Relaxed crystal structures

PbSi23Se48 (C2), relaxed in rev-vdW-DF2:
{"group": "C2", "cell": {"a": 16.678, "b": 18.867, "c": 13.491, "beta": 108.31}, "sites": [["Pb", "2a", 0, 0, 0], ["Si", "2a", 0, 0.4997, 0], ["Si", "2b", 0, 0.4991, 0.5], ["Si", "2b", 0, 0.9988, 0.5], ["Si", "4c", 0.0804, 0.2487, 0.8311], ["Si", "4c", 0.0812, 0.7504, 0.3304], ["Si", "4c", 0.0858, 0.249, 0.3359], ["Si", "4c", 0.086, 0.7489, 0.8351], ["Si", "4c", 0.1609, 0.4992, 0.6619], ["Si", "4c", 0.1664, 0.4994, 0.1672], ["Si", "4c", 0.1672, 0.9994, 0.6656], ["Si", "4c", 0.1778, 0.9988, 0.1764], ["Si", "4c", 0.2471, 0.2486, 0.9984], ["Si", "4c", 0.2478, 0.7495, 0.4969], ["Se", "4c", 0.0347, 0.8124, 0.1749], ["Se", "4c", 0.0358, 0.186, 0.6762], ["Se", "4c", 0.0397, 0.6871, 0.6797], ["Se", "4c", 0.0409, 0.3118, 0.1811], ["Se", "4c", 0.0414, 0.435, 0.6525], ["Se", "4c", 0.0449, 0.5624, 0.1548], ["Se", "4c", 0.0462, 0.9359, 0.6545], ["Se", "4c", 0.0639, 0.0668, 0.1815], ["Se", "4c", 0.1191, 0.5635, 0.5093], ["Se", "4c", 0.1212, 0.0618, 0.5107], ["Se", "4c", 0.1215, 0.4367, 0.0123], ["Se", "4c", 0.1252, 0.1857, 0.9856], ["Se", "4c", 0.1268, 0.8133, 0.4849], ["Se", "4c", 0.1302, 0.3119, 0.4905], ["Se", "4c", 0.1315, 0.6856, 0.9896], ["Se", "4c", 0.1448, 0.9318, 0.0255], ["Se", "4c", 0.2023, 0.3115, 0.8437], ["Se", "4c", 0.2025, 0.5632, 0.8141], ["Se", "4c", 0.2022, 0.6869, 0.3421], ["Se", "4c", 0.2078, 0.1865, 0.3482], ["Se", "4c", 0.2079, 0.8113, 0.8467], ["Se", "4c", 0.2112, 0.4366, 0.322], ["Se", "4c", 0.2119, 0.0624, 0.8201], ["Se", "4c", 0.2208, 0.9342, 0.3294]]}

Si24PoSe47 (P1), relaxed in rev-vdW-DF2:
{"group": "P1", "cell": {"a": 13.401, "b": 12.671, "c": 12.658, "alpha": 96.97, "beta": 102.43, "gamma": 102.57}, "sites": [["Si", "1a", 0.25, 0.25, 0.25], ["Si", "1a", 0.0849, 0.0837, 0.0814], ["Si", "1a", 0.9189, 0.9109, 0.4202], ["Si", "1a", 0.7509, 0.7436, 0.2537], ["Si", "1a", 0.5822, 0.583, 0.5849], ["Si", "1a", 0.4159, 0.4163, 0.4176], ["Si", "1a", 0.25, 0.251, 0.7491], ["Si", "1a", 0.0846, 0.0827, 0.5836], ["Si", "1a", 0.9181, 0.9168, 0.9153], ["Si", "1a", 0.7493, 0.7498, 0.7507], ["Si", "1a", 0.5823, 0.581, 0.0847], ["Si", "1a", 0.4157, 0.4167, 0.9166], ["Si", "1a", 0.9178, 0.4205, 0.4194], ["Si", "1a", 0.7547, 0.252, 0.2536], ["Si", "1a", 0.5831, 0.0838, 0.5841], ["Si", "1a", 0.4166, 0.9171, 0.4174], ["Si", "1a", 0.2494, 0.7494, 0.7509], ["Si", "1a", 0.0843, 0.5835, 0.5859], ["Si", "1a", 0.9165, 0.4164, 0.9181], ["Si", "1a", 0.7499, 0.2504, 0.7509], ["Si", "1a", 0.5818, 0.0797, 0.0808], ["Si", "1a", 0.4131, 0.9176, 0.9147], ["Si", "1a", 0.2506, 0.7496, 0.2511], ["Si", "1a", 0.0838, 0.5827, 0.0849], ["Po", "1a", 0.7573, 0.0479, 0.1936], ["Se", "1a", 0.2606, 0.9326, 0.3078], ["Se", "1a", 0.9108, 0.847, 0.2386], ["Se", "1a", 0.0934, 0.1399, 0.2644], ["Se", "1a", 0.4066, 0.7342, 0.3605], ["Se", "1a", 0.9295, 0.6032, 0.4786], ["Se", "1a", 0.5719, 0.526, 0.4017], ["Se", "1a", 0.7618, 0.8037, 0.4365], ["Se", "1a", 0.0726, 0.4007, 0.5277], ["Se", "1a", 0.594, 0.2668, 0.6418], ["Se", "1a", 0.2393, 0.1932, 0.5659], ["Se", "1a", 0.4263, 0.4732, 0.6008], ["Se", "1a", 0.7392, 0.0675, 0.6928], ["Se", "1a", 0.2567, 0.9319, 0.8052], ["Se", "1a", 0.9053, 0.8573, 0.7322], ["Se", "1a", 0.0941, 0.1419, 0.7659], ["Se", "1a", 0.4053, 0.7348, 0.8604], ["Se", "1a", 0.9276, 0.5994, 0.9765], ["Se", "1a", 0.572, 0.5265, 0.9013], ["Se", "1a", 0.7622, 0.809, 0.9342], ["Se", "1a", 0.0726, 0.3998, 0.0265], ["Se", "1a", 0.5965, 0.2633, 0.1435], ["Se", "1a", 0.2412, 0.1937, 0.0671], ["Se", "1a", 0.4256, 0.4724, 0.0999], ["Se", "1a", 0.4053, 0.2333, 0.3599], ["Se", "1a", 0.9274, 0.0945, 0.4724], ["Se", "1a", 0.5722, 0.027, 0.4008], ["Se", "1a", 0.7625, 0.3114, 0.4361], ["Se", "1a", 0.0757, 0.8991, 0.5306], ["Se", "1a", 0.5933, 0.7662, 0.6421], ["Se", "1a", 0.2399, 0.692, 0.5683], ["Se", "1a", 0.4274, 0.9739, 0.6008], ["Se", "1a", 0.7377, 0.5664, 0.6946], ["Se", "1a", 0.2606, 0.4339, 0.8067], ["Se", "1a", 0.9055, 0.3606, 0.7346], ["Se", "1a", 0.0948, 0.6393, 0.7691], ["Se", "1a", 0.4052, 0.234, 0.8587], ["Se", "1a", 0.9318, 0.1011, 0.9681], ["Se", "1a", 0.5663, 0.0281, 0.8948], ["Se", "1a", 0.761, 0.3062, 0.9345], ["Se", "1a", 0.0727, 0.8999, 0.0263], ["Se", "1a", 0.597, 0.765, 0.1446], ["Se", "1a", 0.2389, 0.6928, 0.0676], ["Se", "1a", 0.4237, 0.9737, 0.0975], ["Se", "1a", 0.7361, 0.5605, 0.1944], ["Se", "1a", 0.2604, 0.4327, 0.308], ["Se", "1a", 0.9081, 0.3675, 0.2364], ["Se", "1a", 0.0958, 0.6388, 0.2686]]}

Si24TeSe47 (P1), relaxed in rev-vdW-DF2:
{"group": "P1", "cell": {"a": 13.342, "b": 12.682, "c": 12.673, "alpha": 96.61, "beta": 102.61, "gamma": 102.71}, "sites": [["Si", "1a", 0.25, 0.25, 0.25], ["Si", "1a", 0.0845, 0.0836, 0.082], ["Si", "1a", 0.9188, 0.9127, 0.4186], ["Si", "1a", 0.7514, 0.7457, 0.2523], ["Si", "1a", 0.5826, 0.5833, 0.5843], ["Si", "1a", 0.4162, 0.4164, 0.4174], ["Si", "1a", 0.2499, 0.251, 0.7494], ["Si", "1a", 0.0843, 0.0831, 0.5834], ["Si", "1a", 0.9177, 0.917, 0.9155], ["Si", "1a", 0.7495, 0.7502, 0.7505], ["Si", "1a", 0.5828, 0.5821, 0.0841], ["Si", "1a", 0.416, 0.417, 0.9167], ["Si", "1a", 0.917, 0.419, 0.4182], ["Si", "1a", 0.7531, 0.2512, 0.2524], ["Si", "1a", 0.5825, 0.0833, 0.5835], ["Si", "1a", 0.4161, 0.9164, 0.4168], ["Si", "1a", 0.2488, 0.7491, 0.7499], ["Si", "1a", 0.0834, 0.583, 0.5846], ["Si", "1a", 0.916, 0.4161, 0.9172], ["Si", "1a", 0.7493, 0.2498, 0.7503], ["Si", "1a", 0.5812, 0.0801, 0.0805], ["Si", "1a", 0.4133, 0.9166, 0.9145], ["Si", "1a", 0.25, 0.7492, 0.2502], ["Si", "1a", 0.0832, 0.5823, 0.084], ["Te", "1a", 0.7516, 0.0536, 0.194], ["Se", "1a", 0.2594, 0.9316, 0.3064], ["Se", "1a", 0.9115, 0.8503, 0.2378], ["Se", "1a", 0.0929, 0.1392, 0.2644], ["Se", "1a", 0.4068, 0.7341, 0.3604], ["Se", "1a", 0.9276, 0.6012, 0.4758], ["Se", "1a", 0.5729, 0.5269, 0.4018], ["Se", "1a", 0.7609, 0.8046, 0.4344], ["Se", "1a", 0.0728, 0.4007, 0.5276], ["Se", "1a", 0.5927, 0.2657, 0.6404], ["Se", "1a", 0.2401, 0.1942, 0.5668], ["Se", "1a", 0.4259, 0.4729, 0.5999], ["Se", "1a", 0.7393, 0.0674, 0.6931], ["Se", "1a", 0.2564, 0.9311, 0.8044], ["Se", "1a", 0.9062, 0.859, 0.733], ["Se", "1a", 0.0932, 0.141, 0.7653], ["Se", "1a", 0.4054, 0.7343, 0.8601], ["Se", "1a", 0.9264, 0.5986, 0.9746], ["Se", "1a", 0.5728, 0.5273, 0.9013], ["Se", "1a", 0.7611, 0.8081, 0.9333], ["Se", "1a", 0.0727, 0.3998, 0.0266], ["Se", "1a", 0.5947, 0.2629, 0.1414], ["Se", "1a", 0.2414, 0.1942, 0.0676], ["Se", "1a", 0.4256, 0.4726, 0.0994], ["Se", "1a", 0.4062, 0.234, 0.3606], ["Se", "1a", 0.9269, 0.0956, 0.4716], ["Se", "1a", 0.5725, 0.0271, 0.4008], ["Se", "1a", 0.7608, 0.309, 0.4344], ["Se", "1a", 0.0758, 0.9003, 0.5301], ["Se", "1a", 0.5929, 0.7659, 0.6407], ["Se", "1a", 0.2398, 0.6925, 0.5678], ["Se", "1a", 0.426, 0.9727, 0.5995], ["Se", "1a", 0.7389, 0.5674, 0.6948], ["Se", "1a", 0.2599, 0.4334, 0.8062], ["Se", "1a", 0.9057, 0.3606, 0.7344], ["Se", "1a", 0.0931, 0.6385, 0.7672], ["Se", "1a", 0.406, 0.2346, 0.8598], ["Se", "1a", 0.9299, 0.1005, 0.9691], ["Se", "1a", 0.5679, 0.0275, 0.896], ["Se", "1a", 0.7596, 0.3053, 0.9332], ["Se", "1a", 0.0735, 0.9006, 0.0267], ["Se", "1a", 0.5961, 0.7654, 0.1423], ["Se", "1a", 0.2393, 0.693, 0.0674], ["Se", "1a", 0.4234, 0.9722, 0.0969], ["Se", "1a", 0.7378, 0.5629, 0.1944], ["Se", "1a", 0.2598, 0.4323, 0.307], ["Se", "1a", 0.9079, 0.3653, 0.2357], ["Se", "1a", 0.0944, 0.6378, 0.267]]}

Si23CSe48 (C2), relaxed in rev-vdW-DF2:
{"group": "C2", "cell": {"a": 16.846, "b": 18.797, "c": 13.265, "beta": 109.37}, "sites": [["Si", "2a", 0, 0, 0], ["Si", "2a", 0, 0.4984, 0], ["Si", "2b", 0, 0.4987, 0.5], ["Si", "4c", 0.0799, 0.7514, 0.3337], ["Si", "4c", 0.0822, 0.2479, 0.8289], ["Si", "4c", 0.0852, 0.2483, 0.3366], ["Si", "4c", 0.0853, 0.7493, 0.8355], ["Si", "4c", 0.1633, 0.9997, 0.6623], ["Si", "4c", 0.1665, 0.9994, 0.1673], ["Si", "4c", 0.1666, 0.499, 0.6667], ["Si", "4c", 0.1681, 0.4986, 0.1688], ["Si", "4c", 0.2467, 0.7503, 0.5003], ["Si", "4c", 0.2486, 0.2481, 0.9962], ["C", "2b", 0, 0.0002, 0.5], ["Se", "4c", 0.0337, 0.3126, 0.6727], ["Se", "4c", 0.0358, 0.1821, 0.1818], ["Se", "4c", 0.0357, 0.6875, 0.1764], ["Se", "4c", 0.0373, 0.0574, 0.6362], ["Se", "4c", 0.041, 0.8134, 0.6784], ["Se", "4c", 0.0465, 0.9367, 0.1576], ["Se", "4c", 0.047, 0.5621, 0.6576], ["Se", "4c", 0.0483, 0.4346, 0.1575], ["Se", "4c", 0.1015, 0.9432, 0.5011], ["Se", "4c", 0.1194, 0.4353, 0.5094], ["Se", "4c", 0.1197, 0.0633, 0.0101], ["Se", "4c", 0.1198, 0.5622, 0.0112], ["Se", "4c", 0.1275, 0.6863, 0.4896], ["Se", "4c", 0.1286, 0.3104, 0.9873], ["Se", "4c", 0.1325, 0.8125, 0.9933], ["Se", "4c", 0.135, 0.1867, 0.4955], ["Se", "4c", 0.1983, 0.8176, 0.3466], ["Se", "4c", 0.2023, 0.1857, 0.8373], ["Se", "4c", 0.2037, 0.3115, 0.3405], ["Se", "4c", 0.2041, 0.6843, 0.8467], ["Se", "4c", 0.2105, 0.9376, 0.8213], ["Se", "4c", 0.2144, 0.0626, 0.325], ["Se", "4c", 0.2146, 0.4355, 0.8241], ["Se", "4c", 0.2154, 0.5604, 0.3282]]}

SnSi23Se48 (C2), relaxed in rev-vdW-DF2:
{"group": "C2", "cell": {"a": 16.754, "b": 18.914, "c": 13.419, "beta": 108.64}, "sites": [["Sn", "2a", 0, 0, 0], ["Si", "2a", 0, 0.5002, 0], ["Si", "2b", 0, 0.4999, 0.5], ["Si", "2b", 0, 0.9995, 0.5], ["Si", "4c", 0.0802, 0.2493, 0.8306], ["Si", "4c", 0.0807, 0.7507, 0.3302], ["Si", "4c", 0.0861, 0.2497, 0.3364], ["Si", "4c", 0.0864, 0.7496, 0.8355], ["Si", "4c", 0.1626, 0.4999, 0.6632], ["Si", "4c", 0.1664, 0.5, 0.1671], ["Si", "4c", 0.1671, 0.9999, 0.6657], ["Si", "4c", 0.1746, 0.9996, 0.1738], ["Si", "4c", 0.2467, 0.2493, 0.9978], ["Si", "4c", 0.2475, 0.7504, 0.4965], ["Se", "4c", 0.0336, 0.813, 0.1741], ["Se", "4c", 0.0346, 0.1867, 0.6748], ["Se", "4c", 0.0394, 0.6875, 0.6795], ["Se", "4c", 0.0403, 0.3124, 0.1806], ["Se", "4c", 0.0434, 0.4361, 0.654], ["Se", "4c", 0.0457, 0.5631, 0.1555], ["Se", "4c", 0.0469, 0.9365, 0.6553], ["Se", "4c", 0.0589, 0.0661, 0.1746], ["Se", "4c", 0.119, 0.5638, 0.5092], ["Se", "4c", 0.1204, 0.0625, 0.5101], ["Se", "4c", 0.1207, 0.4372, 0.0116], ["Se", "4c", 0.1259, 0.1862, 0.986], ["Se", "4c", 0.1271, 0.8139, 0.4854], ["Se", "4c", 0.1314, 0.3128, 0.4916], ["Se", "4c", 0.1325, 0.6865, 0.991], ["Se", "4c", 0.1374, 0.9336, 0.0206], ["Se", "4c", 0.2009, 0.3124, 0.8424], ["Se", "4c", 0.2011, 0.6876, 0.341], ["Se", "4c", 0.2063, 0.5639, 0.8168], ["Se", "4c", 0.2073, 0.1872, 0.3482], ["Se", "4c", 0.2075, 0.8119, 0.8463], ["Se", "4c", 0.212, 0.4371, 0.3227], ["Se", "4c", 0.2128, 0.0631, 0.821], ["Se", "4c", 0.219, 0.9354, 0.3277]]}

Si24OSe47 (P1), relaxed in rev-vdW-DF2:
{"group": "P1", "cell": {"a": 13.317, "b": 12.634, "c": 12.621, "alpha": 98.35, "beta": 101.92, "gamma": 102.24}, "sites": [["Si", "1a", 0.25, 0.25, 0.25], ["Si", "1a", 0.0815, 0.0842, 0.0843], ["Si", "1a", 0.9154, 0.9192, 0.4168], ["Si", "1a", 0.7486, 0.7551, 0.2482], ["Si", "1a", 0.5848, 0.5825, 0.5818], ["Si", "1a", 0.4177, 0.4164, 0.4156], ["Si", "1a", 0.2504, 0.2496, 0.7506], ["Si", "1a", 0.0838, 0.0821, 0.5846], ["Si", "1a", 0.9151, 0.9168, 0.9173], ["Si", "1a", 0.7507, 0.7497, 0.7485], ["Si", "1a", 0.5819, 0.5885, 0.0815], ["Si", "1a", 0.4154, 0.4207, 0.9153], ["Si", "1a", 0.9114, 0.4061, 0.4105], ["Si", "1a", 0.7317, 0.2506, 0.2404], ["Si", "1a", 0.5839, 0.0813, 0.5823], ["Si", "1a", 0.417, 0.9151, 0.4146], ["Si", "1a", 0.2517, 0.7507, 0.7497], ["Si", "1a", 0.0814, 0.5797, 0.5789], ["Si", "1a", 0.9155, 0.4168, 0.9153], ["Si", "1a", 0.7492, 0.249, 0.7489], ["Si", "1a", 0.5803, 0.101, 0.0895], ["Si", "1a", 0.4222, 0.9201, 0.9217], ["Si", "1a", 0.2485, 0.7502, 0.2483], ["Si", "1a", 0.0813, 0.5846, 0.0813], ["O", "1a", 0.6946, 0.1145, 0.1839], ["Se", "1a", 0.2614, 0.9347, 0.3088], ["Se", "1a", 0.9015, 0.8689, 0.2304], ["Se", "1a", 0.0947, 0.1421, 0.2695], ["Se", "1a", 0.4041, 0.7304, 0.3545], ["Se", "1a", 0.9242, 0.592, 0.4681], ["Se", "1a", 0.5732, 0.5248, 0.3968], ["Se", "1a", 0.7609, 0.808, 0.4341], ["Se", "1a", 0.0691, 0.3939, 0.52], ["Se", "1a", 0.5935, 0.2655, 0.6403], ["Se", "1a", 0.2402, 0.1895, 0.5665], ["Se", "1a", 0.4294, 0.474, 0.6005], ["Se", "1a", 0.739, 0.0644, 0.6917], ["Se", "1a", 0.2667, 0.9364, 0.8109], ["Se", "1a", 0.9063, 0.8604, 0.7328], ["Se", "1a", 0.0956, 0.14, 0.7697], ["Se", "1a", 0.4081, 0.735, 0.8597], ["Se", "1a", 0.926, 0.6013, 0.9725], ["Se", "1a", 0.572, 0.5277, 0.8973], ["Se", "1a", 0.7594, 0.8062, 0.9328], ["Se", "1a", 0.0708, 0.3999, 0.0243], ["Se", "1a", 0.5828, 0.2855, 0.1355], ["Se", "1a", 0.2367, 0.1927, 0.0647], ["Se", "1a", 0.4237, 0.484, 0.0983], ["Se", "1a", 0.4054, 0.2315, 0.3574], ["Se", "1a", 0.929, 0.1033, 0.4793], ["Se", "1a", 0.5734, 0.0234, 0.3974], ["Se", "1a", 0.7538, 0.2981, 0.4281], ["Se", "1a", 0.0705, 0.8977, 0.5227], ["Se", "1a", 0.5951, 0.7668, 0.6402], ["Se", "1a", 0.2388, 0.6896, 0.5643], ["Se", "1a", 0.4283, 0.9722, 0.5995], ["Se", "1a", 0.7409, 0.5656, 0.6893], ["Se", "1a", 0.2592, 0.4343, 0.8054], ["Se", "1a", 0.9053, 0.3571, 0.731], ["Se", "1a", 0.0936, 0.642, 0.764], ["Se", "1a", 0.4066, 0.2359, 0.8602], ["Se", "1a", 0.9239, 0.1005, 0.9789], ["Se", "1a", 0.5814, 0.0309, 0.9112], ["Se", "1a", 0.7589, 0.3094, 0.9328], ["Se", "1a", 0.0713, 0.9001, 0.0245], ["Se", "1a", 0.5935, 0.7728, 0.1402], ["Se", "1a", 0.2367, 0.6937, 0.0632], ["Se", "1a", 0.4313, 0.9809, 0.1066], ["Se", "1a", 0.7379, 0.5706, 0.1887], ["Se", "1a", 0.262, 0.4348, 0.3086], ["Se", "1a", 0.8948, 0.3423, 0.2244], ["Se", "1a", 0.0922, 0.6424, 0.2661]]}

Si24Se47S (P1), relaxed in rev-vdW-DF2:
{"group": "P1", "cell": {"a": 13.317, "b": 12.637, "c": 12.638, "alpha": 96.89, "beta": 102.54, "gamma": 102.54}, "sites": [["Si", "1a", 0.25, 0.25, 0.25], ["Si", "1a", 0.0827, 0.0833, 0.084], ["Si", "1a", 0.9157, 0.918, 0.4161], ["Si", "1a", 0.7492, 0.7517, 0.2492], ["Si", "1a", 0.5837, 0.5832, 0.5829], ["Si", "1a", 0.4169, 0.4167, 0.4164], ["Si", "1a", 0.25, 0.2495, 0.7502], ["Si", "1a", 0.083, 0.0831, 0.5835], ["Si", "1a", 0.916, 0.9166, 0.9172], ["Si", "1a", 0.7501, 0.7499, 0.7498], ["Si", "1a", 0.5832, 0.5841, 0.0829], ["Si", "1a", 0.4167, 0.4168, 0.9165], ["Si", "1a", 0.916, 0.4148, 0.4155], ["Si", "1a", 0.7469, 0.2496, 0.248], ["Si", "1a", 0.5836, 0.0831, 0.5833], ["Si", "1a", 0.4168, 0.9165, 0.4165], ["Si", "1a", 0.2506, 0.7503, 0.7501], ["Si", "1a", 0.0831, 0.583, 0.5826], ["Si", "1a", 0.9168, 0.4168, 0.9164], ["Si", "1a", 0.7501, 0.2499, 0.7499], ["Si", "1a", 0.5838, 0.0866, 0.085], ["Si", "1a", 0.4184, 0.9171, 0.9181], ["Si", "1a", 0.2498, 0.7502, 0.2498], ["Si", "1a", 0.0831, 0.5838, 0.083], ["S", "1a", 0.7307, 0.0768, 0.1924], ["Se", "1a", 0.2603, 0.9335, 0.307], ["Se", "1a", 0.9042, 0.864, 0.2321], ["Se", "1a", 0.0937, 0.1404, 0.2674], ["Se", "1a", 0.4063, 0.7331, 0.3595], ["Se", "1a", 0.9262, 0.5983, 0.472], ["Se", "1a", 0.5735, 0.5265, 0.3996], ["Se", "1a", 0.7597, 0.8071, 0.4328], ["Se", "1a", 0.073, 0.3995, 0.5258], ["Se", "1a", 0.5936, 0.2664, 0.6399], ["Se", "1a", 0.2399, 0.1926, 0.567], ["Se", "1a", 0.4272, 0.4733, 0.5997], ["Se", "1a", 0.74, 0.0665, 0.6934], ["Se", "1a", 0.2619, 0.9339, 0.8079], ["Se", "1a", 0.9067, 0.8604, 0.734], ["Se", "1a", 0.0936, 0.1394, 0.767], ["Se", "1a", 0.4073, 0.7337, 0.8602], ["Se", "1a", 0.9267, 0.6001, 0.9727], ["Se", "1a", 0.5732, 0.5265, 0.8998], ["Se", "1a", 0.7594, 0.8061, 0.9329], ["Se", "1a", 0.0732, 0.4005, 0.0266], ["Se", "1a", 0.5917, 0.2696, 0.1387], ["Se", "1a", 0.239, 0.193, 0.0666], ["Se", "1a", 0.4265, 0.4744, 0.0995], ["Se", "1a", 0.4067, 0.2333, 0.3596], ["Se", "1a", 0.9268, 0.1012, 0.4744], ["Se", "1a", 0.5735, 0.0263, 0.4], ["Se", "1a", 0.7591, 0.3049, 0.4319], ["Se", "1a", 0.0721, 0.8999, 0.5253], ["Se", "1a", 0.5936, 0.7664, 0.6397], ["Se", "1a", 0.2399, 0.6933, 0.5666], ["Se", "1a", 0.4271, 0.9732, 0.5998], ["Se", "1a", 0.7404, 0.5667, 0.6927], ["Se", "1a", 0.2599, 0.4328, 0.8065], ["Se", "1a", 0.9068, 0.3595, 0.7332], ["Se", "1a", 0.0935, 0.6405, 0.7659], ["Se", "1a", 0.4068, 0.2335, 0.8602], ["Se", "1a", 0.9253, 0.0995, 0.9752], ["Se", "1a", 0.5759, 0.0269, 0.9031], ["Se", "1a", 0.7601, 0.3072, 0.9329], ["Se", "1a", 0.0729, 0.9002, 0.0267], ["Se", "1a", 0.5923, 0.767, 0.1392], ["Se", "1a", 0.2398, 0.6936, 0.0666], ["Se", "1a", 0.4284, 0.9745, 0.1014], ["Se", "1a", 0.7404, 0.5686, 0.1927], ["Se", "1a", 0.2603, 0.4334, 0.3067], ["Se", "1a", 0.905, 0.3565, 0.2321], ["Se", "1a", 0.0929, 0.6408, 0.2661]]}
